Relaxed structures from a DFT study of OH adsorbed on Mo(110) precovered with 2.7 CH2CHCH2 per nm²

They can include metastable forms and reference structures, such as a clean host or a free molecule. Learned potentials proposed many of the starting structures, and made any amorphous part.

A slab (C9H16Mo64O), relaxed in rev-vdW-DF2 with the first 32 atoms held:
90
Lattice="10.9074 0 0 -3.6358 10.2836 0 0 0 22.5" pbc="T T F"
Mo 0 0 6
Mo 2.727 0 6
Mo 5.454 0 6
Mo 8.181 0 6
Mo -0.909 2.571 6
Mo 1.818 2.571 6
Mo 4.545 2.571 6
Mo 7.272 2.571 6
Mo -1.818 5.142 6
Mo 0.909 5.142 6
Mo 3.636 5.142 6
Mo 6.363 5.142 6
Mo -2.727 7.713 6
Mo 0 7.713 6
Mo 2.727 7.713 6
Mo 5.454 7.713 6
Mo 0.909 1.285 8.226
Mo 3.636 1.285 8.226
Mo 6.363 1.285 8.226
Mo 9.089 1.285 8.226
Mo 0 3.856 8.226
Mo 2.727 3.856 8.226
Mo 5.454 3.856 8.226
Mo 8.181 3.856 8.226
Mo -0.909 6.427 8.226
Mo 1.818 6.427 8.226
Mo 4.545 6.427 8.226
Mo 7.272 6.427 8.226
Mo -1.818 8.998 8.226
Mo 0.909 8.998 8.226
Mo 3.636 8.998 8.226
Mo 6.363 8.998 8.226
Mo 4.549 2.561 10.439
Mo 3.649 5.122 10.441
Mo 9.083 5.151 10.445
Mo -2.713 7.696 10.45
Mo 2.734 0.002 10.469
Mo 5.459 0.002 10.467
Mo -0.905 2.58 10.459
Mo 1.821 2.553 10.492
Mo 7.277 2.568 10.466
Mo 0.917 5.128 10.48
Mo 6.36 5.155 10.468
Mo -0.01 7.718 10.461
Mo 2.731 7.701 10.453
Mo 5.469 7.725 10.459
Mo -3.631 10.279 10.484
Mo 4.53 10.277 10.461
Mo 6.315 1.384 12.638
Mo 8.245 3.811 12.621
Mo -0.068 3.938 12.607
Mo 5.454 3.875 12.622
Mo -0.884 6.429 12.631
Mo 1.848 6.432 12.588
Mo 7.269 6.391 12.621
Mo 0.976 8.905 12.619
Mo 3.655 9.031 12.644
Mo 6.396 8.95 12.595
Mo 3.689 1.235 12.658
Mo 9.115 1.233 12.711
Mo 0.924 1.318 12.664
Mo 2.789 3.834 12.677
Mo 4.538 6.439 12.691
Mo -1.833 9.045 12.729
O 1.165 3.096 14.082
C 3.136 5.638 14.444
C -0.506 8.289 14.449
C 5.113 9.866 14.389
C 2.231 0.33 14.457
C 7.82 1.892 14.487
C 5.618 5.494 14.467
H 4.084 9.414 14.65
H 3.272 0.773 14.673
H 6.776 1.482 14.701
H 5.551 4.379 14.7
H 3.102 4.543 14.728
H 0.552 8.676 14.657
C 8.898 0.971 14.846
C 4.417 6.253 14.831
H 5.895 9.193 14.826
H 7.899 2.901 14.943
H 6.57 5.883 14.894
H 2.25 6.158 14.883
H -0.585 7.269 14.886
C -1.55 9.215 14.87
H 1.483 0.967 14.965
H 1.01 3.263 15.033
H 4.454 7.088 15.534
H 9.657 1.239 15.587
H -2.309 8.927 15.601

A slab (C9H16Mo64O), relaxed in rev-vdW-DF2 with the first 32 atoms held:
90
Lattice="10.9074 0 0 -3.6358 10.2836 0 0 0 22.5" pbc="T T F"
Mo 0 0 6
Mo 2.727 0 6
Mo 5.454 0 6
Mo 8.181 0 6
Mo -0.909 2.571 6
Mo 1.818 2.571 6
Mo 4.545 2.571 6
Mo 7.272 2.571 6
Mo -1.818 5.142 6
Mo 0.909 5.142 6
Mo 3.636 5.142 6
Mo 6.363 5.142 6
Mo -2.727 7.713 6
Mo 0 7.713 6
Mo 2.727 7.713 6
Mo 5.454 7.713 6
Mo 0.909 1.285 8.226
Mo 3.636 1.285 8.226
Mo 6.363 1.285 8.226
Mo 9.089 1.285 8.226
Mo 0 3.856 8.226
Mo 2.727 3.856 8.226
Mo 5.454 3.856 8.226
Mo 8.181 3.856 8.226
Mo -0.909 6.427 8.226
Mo 1.818 6.427 8.226
Mo 4.545 6.427 8.226
Mo 7.272 6.427 8.226
Mo -1.818 8.998 8.226
Mo 0.909 8.998 8.226
Mo 3.636 8.998 8.226
Mo 6.363 8.998 8.226
Mo 7.252 2.575 10.448
Mo 0.909 5.161 10.449
Mo -0.006 7.716 10.445
Mo 2.719 7.732 10.44
Mo 0.017 0.006 10.468
Mo 2.73 -0.001 10.482
Mo 8.177 0 10.484
Mo 4.562 2.549 10.46
Mo 1.822 2.579 10.459
Mo 9.988 2.563 10.451
Mo 3.639 5.145 10.473
Mo 6.361 5.135 10.501
Mo 9.091 5.133 10.465
Mo -2.722 7.727 10.455
Mo 5.464 7.696 10.469
Mo 1.809 10.278 10.473
Mo 0.914 1.258 12.639
Mo 9.067 1.335 12.59
Mo 3.591 1.352 12.65
Mo 2.746 3.828 12.577
Mo 8.265 3.824 12.626
Mo -1.003 6.419 12.611
Mo 1.814 6.38 12.639
Mo 4.456 6.484 12.621
Mo 3.658 8.932 12.601
Mo 0.911 8.984 12.64
Mo 6.348 1.279 12.741
Mo 0.035 3.856 12.702
Mo 5.496 3.86 12.661
Mo 7.237 6.415 12.657
Mo -1.776 8.902 12.655
Mo 6.389 9.045 12.725
O 5.729 5.592 14.097
C 10.336 0.477 14.374
C 1.459 4.709 14.38
C 2.378 9.794 14.373
C -1.027 4.84 14.478
H 0.448 0.952 14.638
C 5.046 1.786 14.58
H 1.571 5.825 14.648
C 7.682 8.495 14.576
H 1.363 9.311 14.642
H 4.008 1.338 14.732
H -0.978 5.96 14.687
H 9.54 1.154 14.787
C 0.194 4.117 14.835
H 2.343 4.168 14.804
H -2.199 8.95 14.756
H 3.177 9.119 14.783
C 6.138 0.879 14.88
H 8.948 4.438 14.933
C 6.576 9.388 14.874
H 5.08 2.762 15.086
H 5.604 5.692 15.059
H 7.65 7.508 15.065
H 6.92 1.14 15.598
H 0.187 3.302 15.564
H 5.796 9.125 15.592

A slab (C9H16Mo64O), relaxed in rev-vdW-DF2 with the first 32 atoms held:
90
Lattice="10.9074 0 0 -3.6358 10.2836 0 0 0 22.5" pbc="T T F"
Mo 0 0 6
Mo 2.727 0 6
Mo 5.454 0 6
Mo 8.181 0 6
Mo -0.909 2.571 6
Mo 1.818 2.571 6
Mo 4.545 2.571 6
Mo 7.272 2.571 6
Mo -1.818 5.142 6
Mo 0.909 5.142 6
Mo 3.636 5.142 6
Mo 6.363 5.142 6
Mo -2.727 7.713 6
Mo 0 7.713 6
Mo 2.727 7.713 6
Mo 5.454 7.713 6
Mo 0.909 1.285 8.226
Mo 3.636 1.285 8.226
Mo 6.363 1.285 8.226
Mo 9.089 1.285 8.226
Mo 0 3.856 8.226
Mo 2.727 3.856 8.226
Mo 5.454 3.856 8.226
Mo 8.181 3.856 8.226
Mo -0.909 6.427 8.226
Mo 1.818 6.427 8.226
Mo 4.545 6.427 8.226
Mo 7.272 6.427 8.226
Mo -1.818 8.998 8.226
Mo 0.909 8.998 8.226
Mo 3.636 8.998 8.226
Mo 6.363 8.998 8.226
Mo 1.819 2.565 10.44
Mo 7.272 2.567 10.434
Mo 0.913 5.125 10.441
Mo 0.006 0.004 10.477
Mo 2.726 0.004 10.48
Mo 4.552 2.564 10.471
Mo 9.993 2.561 10.456
Mo 6.378 5.147 10.491
Mo 9.08 5.136 10.477
Mo 3.634 5.155 10.453
Mo 0 7.706 10.458
Mo 2.74 7.723 10.46
Mo 5.475 7.7 10.46
Mo 8.159 7.73 10.479
Mo 1.804 10.269 10.468
Mo 4.555 10.274 10.487
Mo -0.89 6.483 12.545
Mo 0.91 1.297 12.643
Mo 3.581 1.367 12.647
Mo 9.065 1.364 12.605
Mo 5.446 3.787 12.57
Mo 0.03 3.91 12.638
Mo 2.764 3.863 12.608
Mo 4.545 6.385 12.627
Mo 3.67 8.944 12.597
Mo 0.922 9.039 12.65
Mo 6.38 1.234 12.714
Mo 8.231 3.833 12.658
Mo 1.814 6.428 12.692
Mo 7.214 6.374 12.712
Mo -1.769 8.937 12.657
Mo 6.386 9.008 12.743
C 10.347 0.501 14.373
O 7.697 5.032 14.358
C 0.367 5.603 14.375
C 2.381 9.859 14.386
C 5.112 1.892 14.513
C 2.851 5.425 14.475
H 0.451 0.987 14.644
H 0.233 4.49 14.649
C 7.687 8.513 14.592
H 1.354 9.402 14.648
H 4.061 1.497 14.712
H 2.777 4.304 14.679
H -2.184 8.968 14.736
H 9.545 1.174 14.783
H -0.489 6.182 14.806
C 1.645 6.169 14.831
H 3.168 9.178 14.804
C 6.172 0.954 14.86
H 8.467 5.221 14.928
H 3.79 5.799 14.935
C 6.593 9.417 14.884
H 5.198 2.894 14.973
H 7.648 7.544 15.108
H 6.96 1.218 15.569
H 1.666 6.986 15.557
H 5.809 9.153 15.597

A slab (C9H16Mo64O), relaxed in rev-vdW-DF2 with the first 32 atoms held:
90
Lattice="10.9074 0 0 -3.6358 10.2836 0 0 0 22.5" pbc="T T F"
Mo 0 0 6
Mo 2.727 0 6
Mo 5.454 0 6
Mo 8.181 0 6
Mo -0.909 2.571 6
Mo 1.818 2.571 6
Mo 4.545 2.571 6
Mo 7.272 2.571 6
Mo -1.818 5.142 6
Mo 0.909 5.142 6
Mo 3.636 5.142 6
Mo 6.363 5.142 6
Mo -2.727 7.713 6
Mo 0 7.713 6
Mo 2.727 7.713 6
Mo 5.454 7.713 6
Mo 0.909 1.285 8.226
Mo 3.636 1.285 8.226
Mo 6.363 1.285 8.226
Mo 9.089 1.285 8.226
Mo 0 3.856 8.226
Mo 2.727 3.856 8.226
Mo 5.454 3.856 8.226
Mo 8.181 3.856 8.226
Mo -0.909 6.427 8.226
Mo 1.818 6.427 8.226
Mo 4.545 6.427 8.226
Mo 7.272 6.427 8.226
Mo -1.818 8.998 8.226
Mo 0.909 8.998 8.226
Mo 3.636 8.998 8.226
Mo 6.363 8.998 8.226
Mo 5.464 0.005 10.449
Mo -3.622 10.282 10.428
Mo -0.895 2.587 10.496
Mo 1.808 2.568 10.48
Mo 4.531 2.581 10.463
Mo 7.277 2.575 10.467
Mo 0.916 5.141 10.495
Mo 3.654 5.134 10.452
Mo 6.365 5.135 10.46
Mo 9.087 5.128 10.47
Mo -2.718 7.711 10.459
Mo 0.005 7.733 10.459
Mo 2.723 7.697 10.459
Mo 5.441 7.706 10.462
Mo -0.913 10.282 10.469
Mo 4.562 10.282 10.45
Mo 9.08 1.19 12.595
Mo 3.734 1.261 12.611
Mo 6.369 1.282 12.58
Mo 5.467 3.841 12.628
Mo 1.886 6.414 12.604
Mo 4.573 6.442 12.623
Mo 7.332 6.406 12.612
Mo 6.368 8.945 12.606
Mo -1.933 9.034 12.635
Mo 0.892 8.988 12.639
Mo 0.915 1.284 12.675
Mo -0.062 3.817 12.705
Mo 2.666 3.859 12.74
Mo 8.13 3.897 12.671
Mo -0.845 6.47 12.675
Mo 3.622 9.005 12.694
C 7.602 0.378 14.369
C 3.848 2.855 14.441
O 9.338 3.777 14.376
C 0.59 7.336 14.377
C 1.357 2.9 14.492
C -1.895 7.431 14.481
C 4.917 8.366 14.483
H 8.647 0.812 14.612
H 3.849 1.728 14.644
H 0.68 8.456 14.641
H 1.328 1.764 14.684
H -1.872 8.553 14.692
H 5.953 8.803 14.679
H 6.83 1.053 14.821
H 9.33 2.908 14.825
C -0.667 6.734 14.824
H 1.485 6.815 14.809
C 3.828 9.275 14.833
H 4.786 3.274 14.871
C 2.627 3.516 14.88
H 8.093 7.007 14.934
H 0.518 3.366 15.031
H 4.867 7.362 14.951
H -0.678 5.859 15.477
H 2.648 4.33 15.608
H 3.064 9.006 15.567

A slab (C9H16Mo64O), relaxed in rev-vdW-DF2 with the first 32 atoms held:
90
Lattice="10.9074 0 0 -3.6358 10.2836 0 0 0 22.5" pbc="T T F"
Mo 0 0 6
Mo 2.727 0 6
Mo 5.454 0 6
Mo 8.181 0 6
Mo -0.909 2.571 6
Mo 1.818 2.571 6
Mo 4.545 2.571 6
Mo 7.272 2.571 6
Mo -1.818 5.142 6
Mo 0.909 5.142 6
Mo 3.636 5.142 6
Mo 6.363 5.142 6
Mo -2.727 7.713 6
Mo 0 7.713 6
Mo 2.727 7.713 6
Mo 5.454 7.713 6
Mo 0.909 1.285 8.226
Mo 3.636 1.285 8.226
Mo 6.363 1.285 8.226
Mo 9.089 1.285 8.226
Mo 0 3.856 8.226
Mo 2.727 3.856 8.226
Mo 5.454 3.856 8.226
Mo 8.181 3.856 8.226
Mo -0.909 6.427 8.226
Mo 1.818 6.427 8.226
Mo 4.545 6.427 8.226
Mo 7.272 6.427 8.226
Mo -1.818 8.998 8.226
Mo 0.909 8.998 8.226
Mo 3.636 8.998 8.226
Mo 6.363 8.998 8.226
Mo 5.455 0.009 10.45
Mo 4.523 2.562 10.449
Mo 0.899 5.139 10.446
Mo 10.882 0.015 10.485
Mo -0.914 2.594 10.467
Mo 1.808 2.572 10.468
Mo 7.282 2.554 10.485
Mo 3.637 5.138 10.461
Mo 9.074 5.135 10.481
Mo 6.378 5.153 10.47
Mo -2.728 7.714 10.474
Mo 0.002 7.704 10.459
Mo 2.724 7.733 10.476
Mo 5.466 7.714 10.471
Mo -0.909 10.265 10.451
Mo 4.545 10.263 10.454
Mo 0.97 1.282 12.605
Mo 3.644 1.32 12.633
Mo 6.374 1.254 12.59
Mo 2.664 3.968 12.624
Mo 1.872 6.443 12.616
Mo 4.582 6.38 12.613
Mo -0.847 6.476 12.598
Mo 3.621 8.985 12.608
Mo -1.87 9.051 12.607
Mo 9.037 1.33 12.73
Mo 5.428 3.788 12.662
Mo -0.017 3.865 12.653
Mo 8.186 3.925 12.682
Mo 7.221 6.428 12.692
Mo 0.879 9.009 12.709
Mo 6.415 8.994 12.663
C -0.283 1.993 14.399
C 5.097 2.155 14.379
O 7.767 5.221 14.384
C -0.583 8.143 14.364
C 4.181 4.466 14.476
C 1.887 7.987 14.515
H 0.672 1.395 14.65
H 4.072 1.694 14.639
H -0.657 7.014 14.605
C 5.622 10.168 14.576
H 3.129 4.075 14.685
H 1.802 6.864 14.694
H 6.574 9.554 14.723
H 5.89 1.487 14.808
H -0.17 3.011 14.847
C 5.246 3.54 14.819
H 8.617 5.454 14.809
H -1.481 8.655 14.8
C 0.674 8.721 14.849
C 9.413 1.305 14.877
H 4.276 5.476 14.927
H 2.811 8.35 14.998
H 4.782 9.698 15.104
H 6.084 3.85 15.446
H 8.763 1.791 15.608
H 0.672 9.539 15.574
